Relaxed structures: Au(111) on NaTaO3(010) (orthorhombic perovskite structure)

The metal film is strained to fit the substrate, and the learned potential PET-MAD placed it. DFT then relaxed the substrate's upper half and the film's two nearest planes, with the rest of the film rigid.

The substrate's slab alone (32 Na, 96 O and 32 Ta atoms), relaxed in r2SCAN+rVV10:
160
Lattice="10.8696 0 0 0 11.0076 0 0 0 35.9704" pbc="T T F"
Na 3.951 3.98 5.5
Na 9.386 3.98 5.5
Na 3.951 9.484 5.5
Na 9.386 9.484 5.5
O 0.294 2.871 5.948
O 5.729 2.871 5.948
O 2.192 5.152 5.887
O 7.626 5.152 5.887
O 0.294 8.375 5.948
O 5.729 8.375 5.948
O 2.192 10.656 5.887
O 7.626 10.656 5.887
Na 3.817 1.205 6.636
Na 9.251 1.205 6.636
Na 3.817 6.709 6.636
Na 9.251 6.709 6.636
Ta 1.242 4.029 6.962
Ta 6.677 4.029 6.962
Ta 1.242 9.533 6.962
Ta 6.677 9.533 6.962
O 2.85 2.97 7.484
O 8.285 2.97 7.484
O 5.234 5.275 7.498
O 10.668 5.275 7.498
O 2.85 8.474 7.484
O 8.285 8.474 7.484
O 5.234 10.779 7.498
O 10.668 10.779 7.498
O 1.143 3.884 9.1
O 6.578 3.884 9.1
O 1.143 9.388 9.1
O 6.578 9.388 9.1
O 1.625 1.133 9.268
O 7.06 1.133 9.268
O 1.625 6.637 9.268
O 7.06 6.637 9.268
Ta 0.058 0.085 9.435
Ta 5.493 0.085 9.435
Ta 0.058 5.589 9.435
Ta 5.493 5.589 9.435
Ta 2.795 2.81 9.454
Ta 8.23 2.81 9.454
Ta 2.795 8.314 9.454
Ta 8.23 8.314 9.454
O 4.304 1.579 9.598
O 9.738 1.579 9.598
O 4.304 7.083 9.598
O 9.738 7.083 9.598
O 3.91 4.309 9.819
O 9.345 4.309 9.819
O 3.91 9.813 9.819
O 9.345 9.813 9.819
Na 2.743 0.162 11.366
Na 8.178 0.162 11.366
O 2.32 2.685 11.369
O 7.754 2.685 11.369
Na 5.417 2.945 11.358
Na 10.852 2.945 11.358
O 0.402 5.394 11.372
O 5.837 5.394 11.372
Na 2.743 5.666 11.366
Na 8.178 5.666 11.366
O 2.32 8.188 11.369
O 7.754 8.188 11.369
Na 5.417 8.448 11.358
Na 10.852 8.448 11.358
O 0.402 10.897 11.372
O 5.837 10.897 11.372
O 4.294 1.59 13.015
O 9.729 1.59 13.015
O 3.858 4.342 13.015
O 9.293 4.342 13.015
O 4.294 7.094 13.015
O 9.729 7.094 13.015
O 3.858 9.846 13.015
O 9.293 9.846 13.015
Ta 0 0 13.305
Ta 5.435 0 13.305
Ta 2.717 2.752 13.305
Ta 8.152 2.752 13.305
Ta 0 5.504 13.305
Ta 5.435 5.504 13.305
Ta 2.717 8.256 13.305
Ta 8.152 8.256 13.305
O 1.579 1.16 13.617
O 7.014 1.159 13.618
O 1.138 3.909 13.579
O 6.572 3.909 13.578
O 1.579 6.664 13.618
O 7.014 6.664 13.618
O 1.137 9.412 13.577
O 6.572 9.412 13.578
O 5.036 0.059 15.24
O 10.472 0.059 15.24
Na 0.024 2.592 15.239
Na 5.458 2.593 15.24
O 3.118 2.868 15.238
O 8.553 2.869 15.236
Na 8.136 5.31 15.25
O 5.033 5.562 15.237
O 10.466 5.562 15.237
Na 0.027 8.097 15.239
Na 5.46 8.096 15.239
O 3.12 8.376 15.237
O 8.556 8.378 15.236
Na 2.702 5.311 15.251
Na 2.7 10.817 15.256
Na 8.137 10.818 15.256
O 1.195 3.949 16.784
O 6.63 3.95 16.783
O 1.192 9.454 16.787
O 6.627 9.454 16.787
O 1.58 1.177 17.022
O 7.014 1.176 17.021
O 1.582 6.679 16.991
O 7.018 6.68 16.988
Ta 2.77 2.673 17.175
Ta 8.204 2.672 17.173
Ta 0.078 5.449 17.15
Ta 5.514 5.45 17.152
Ta 2.768 8.172 17.172
Ta 8.205 8.172 17.17
Ta 0.074 10.952 17.157
Ta 5.509 10.951 17.157
O 4.332 1.611 17.337
O 9.766 1.612 17.333
O 4.334 7.117 17.338
O 9.77 7.118 17.338
O 3.871 4.366 17.512
O 9.303 4.367 17.511
O 3.86 9.87 17.513
O 9.295 9.872 17.513
O 2.517 2.988 19.115
O 7.952 2.986 19.112
O 0.154 5.278 19.117
O 5.594 5.279 19.119
O 2.502 8.48 19.111
O 7.941 8.479 19.109
O 0.135 10.777 19.126
O 5.571 10.775 19.127
Ta 3.998 4.205 19.642
Ta 9.424 4.208 19.643
Ta 3.959 9.72 19.641
Ta 9.397 9.718 19.643
Na 1.207 1.466 19.982
Na 6.625 1.478 19.971
Na 1.117 7.015 20.006
Na 6.573 7.007 20.016
O 3.002 10.884 20.645
O 8.441 10.881 20.646
O 4.946 3.055 20.688
O 10.373 3.06 20.688
O 3.061 5.353 20.677
O 8.483 5.36 20.673
O 4.898 8.591 20.717
O 10.34 8.586 20.715
Na 1.3 4.177 21.024
Na 6.72 4.198 21.07
Na 1.255 9.723 21.092
Na 6.668 9.755 21.069

The substrate's slab alone (32 Na, 96 O and 32 Ta atoms), relaxed in r2SCAN+rVV10:
160
Lattice="10.8696 0 0 0 11.0076 0 0 0 35.9704" pbc="T T F"
Na 3.951 3.98 5.5
Na 9.386 3.98 5.5
Na 3.951 9.484 5.5
Na 9.386 9.484 5.5
O 0.294 2.871 5.948
O 5.729 2.871 5.948
O 2.192 5.152 5.887
O 7.626 5.152 5.887
O 0.294 8.375 5.948
O 5.729 8.375 5.948
O 2.192 10.656 5.887
O 7.626 10.656 5.887
Na 3.817 1.205 6.636
Na 9.251 1.205 6.636
Na 3.817 6.709 6.636
Na 9.251 6.709 6.636
Ta 1.242 4.029 6.962
Ta 6.677 4.029 6.962
Ta 1.242 9.533 6.962
Ta 6.677 9.533 6.962
O 2.85 2.97 7.484
O 8.285 2.97 7.484
O 5.234 5.275 7.498
O 10.668 5.275 7.498
O 2.85 8.474 7.484
O 8.285 8.474 7.484
O 5.234 10.779 7.498
O 10.668 10.779 7.498
O 1.143 3.884 9.1
O 6.578 3.884 9.1
O 1.143 9.388 9.1
O 6.578 9.388 9.1
O 1.625 1.133 9.268
O 7.06 1.133 9.268
O 1.625 6.637 9.268
O 7.06 6.637 9.268
Ta 0.058 0.085 9.435
Ta 5.493 0.085 9.435
Ta 0.058 5.589 9.435
Ta 5.493 5.589 9.435
Ta 2.795 2.81 9.454
Ta 8.23 2.81 9.454
Ta 2.795 8.314 9.454
Ta 8.23 8.314 9.454
O 4.304 1.579 9.598
O 9.738 1.579 9.598
O 4.304 7.083 9.598
O 9.738 7.083 9.598
O 3.91 4.309 9.819
O 9.345 4.309 9.819
O 3.91 9.813 9.819
O 9.345 9.813 9.819
Na 2.743 0.162 11.366
Na 8.178 0.162 11.366
O 2.32 2.685 11.369
O 7.754 2.685 11.369
Na 5.417 2.945 11.358
Na 10.852 2.945 11.358
O 0.402 5.394 11.372
O 5.837 5.394 11.372
Na 2.743 5.666 11.366
Na 8.178 5.666 11.366
O 2.32 8.188 11.369
O 7.754 8.188 11.369
Na 5.417 8.448 11.358
Na 10.852 8.448 11.358
O 0.402 10.897 11.372
O 5.837 10.897 11.372
O 4.294 1.59 13.015
O 9.729 1.59 13.015
O 3.858 4.342 13.015
O 9.293 4.342 13.015
O 4.294 7.094 13.015
O 9.729 7.094 13.015
O 3.858 9.846 13.015
O 9.293 9.846 13.015
Ta 0 0 13.305
Ta 5.435 0 13.305
Ta 2.717 2.752 13.305
Ta 8.152 2.752 13.305
Ta 0 5.504 13.305
Ta 5.435 5.504 13.305
Ta 2.717 8.256 13.305
Ta 8.152 8.256 13.305
O 1.58 1.159 13.619
O 7.015 1.159 13.619
O 1.136 3.907 13.576
O 6.571 3.907 13.576
O 1.58 6.663 13.619
O 7.015 6.663 13.619
O 1.136 9.411 13.576
O 6.571 9.411 13.576
O 5.035 0.06 15.239
O 10.47 0.06 15.239
Na 0.026 2.593 15.24
Na 5.461 2.593 15.24
O 3.117 2.874 15.237
O 8.552 2.874 15.237
O 5.035 5.564 15.239
O 10.47 5.564 15.239
Na 0.026 8.096 15.24
Na 5.461 8.096 15.24
O 3.117 8.377 15.237
O 8.552 8.377 15.237
Na 2.701 5.311 15.255
Na 8.136 5.311 15.255
Na 2.701 10.815 15.255
Na 8.136 10.815 15.255
O 1.189 3.948 16.793
O 6.624 3.948 16.793
O 1.189 9.452 16.793
O 6.624 9.452 16.793
O 1.584 1.176 17.009
O 7.018 1.176 17.009
O 1.584 6.68 17.009
O 7.018 6.68 17.009
Ta 2.775 2.669 17.174
Ta 8.209 2.669 17.174
Ta 0.076 5.447 17.156
Ta 5.511 5.447 17.156
Ta 2.775 8.173 17.174
Ta 8.209 8.173 17.174
Ta 0.076 10.951 17.156
Ta 5.511 10.951 17.156
O 4.341 1.622 17.334
O 9.776 1.622 17.334
O 4.341 7.126 17.334
O 9.776 7.126 17.334
O 3.856 4.377 17.511
O 9.291 4.377 17.511
O 3.856 9.881 17.511
O 9.291 9.881 17.511
O 2.517 2.98 19.11
O 7.951 2.98 19.11
O 0.124 5.295 19.126
O 5.559 5.295 19.126
O 2.517 8.484 19.11
O 7.951 8.484 19.11
O 0.124 10.799 19.126
O 5.559 10.799 19.126
Ta 3.952 4.235 19.648
Ta 9.387 4.235 19.648
Ta 3.952 9.739 19.648
Ta 9.387 9.739 19.648
Na 1.088 1.558 19.97
Na 6.523 1.558 19.97
Na 1.088 7.062 19.97
Na 6.523 7.062 19.97
O 4.904 3.116 20.726
O 10.339 3.116 20.726
O 3 5.391 20.659
O 8.434 5.391 20.659
O 4.904 8.62 20.726
O 10.339 8.62 20.726
O 3 10.895 20.659
O 8.434 10.895 20.659
Na 1.223 4.291 21.133
Na 6.658 4.291 21.133
Na 1.223 9.794 21.133
Na 6.658 9.794 21.133

The strained film alone (60 Au atoms), relaxed in r2SCAN+rVV10:
60
Lattice="10.8696 0 0 0 11.0076 0 0 0 35.9704" pbc="T T F"
Au 5.082 0.503 23.561
Au 7.981 1.237 23.561
Au 0.009 1.971 23.561
Au 2.908 2.705 23.561
Au 5.806 3.439 23.561
Au 8.705 4.172 23.561
Au 0.734 4.906 23.561
Au 3.633 5.64 23.561
Au 6.531 6.374 23.561
Au 9.43 7.108 23.561
Au 1.459 7.842 23.561
Au 4.357 8.575 23.561
Au 7.256 9.309 23.561
Au 10.154 10.043 23.561
Au 2.183 10.777 23.561
Au 9.645 0.707 25.795
Au 1.674 1.44 25.795
Au 4.573 2.174 25.795
Au 7.471 2.908 25.795
Au 10.37 3.642 25.795
Au 2.399 4.376 25.795
Au 5.297 5.109 25.795
Au 8.196 5.843 25.795
Au 0.225 6.577 25.795
Au 3.123 7.311 25.795
Au 6.022 8.045 25.795
Au 8.921 8.779 25.795
Au 0.95 9.512 25.795
Au 3.848 10.246 25.795
Au 6.747 10.98 25.795
Au 0.445 0.182 28.009
Au 3.344 0.916 28.009
Au 6.242 1.65 28.009
Au 9.141 2.383 28.009
Au 1.17 3.117 28.009
Au 4.069 3.851 28.009
Au 6.967 4.585 28.009
Au 9.866 5.319 28.009
Au 1.895 6.053 28.009
Au 4.793 6.787 28.009
Au 7.692 7.52 28.009
Au 10.59 8.254 28.009
Au 2.619 8.988 28.009
Au 5.518 9.722 28.009
Au 8.416 10.456 28.009
Au 5.035 0.426 30.376
Au 7.933 1.16 30.376
Au 10.832 1.894 30.376
Au 2.861 2.628 30.376
Au 5.759 3.362 30.376
Au 8.658 4.096 30.376
Au 0.687 4.83 30.376
Au 3.586 5.563 30.376
Au 6.484 6.297 30.376
Au 9.383 7.031 30.376
Au 1.412 7.765 30.376
Au 4.31 8.499 30.376
Au 7.209 9.233 30.376
Au 10.107 9.966 30.376
Au 2.136 10.7 30.376
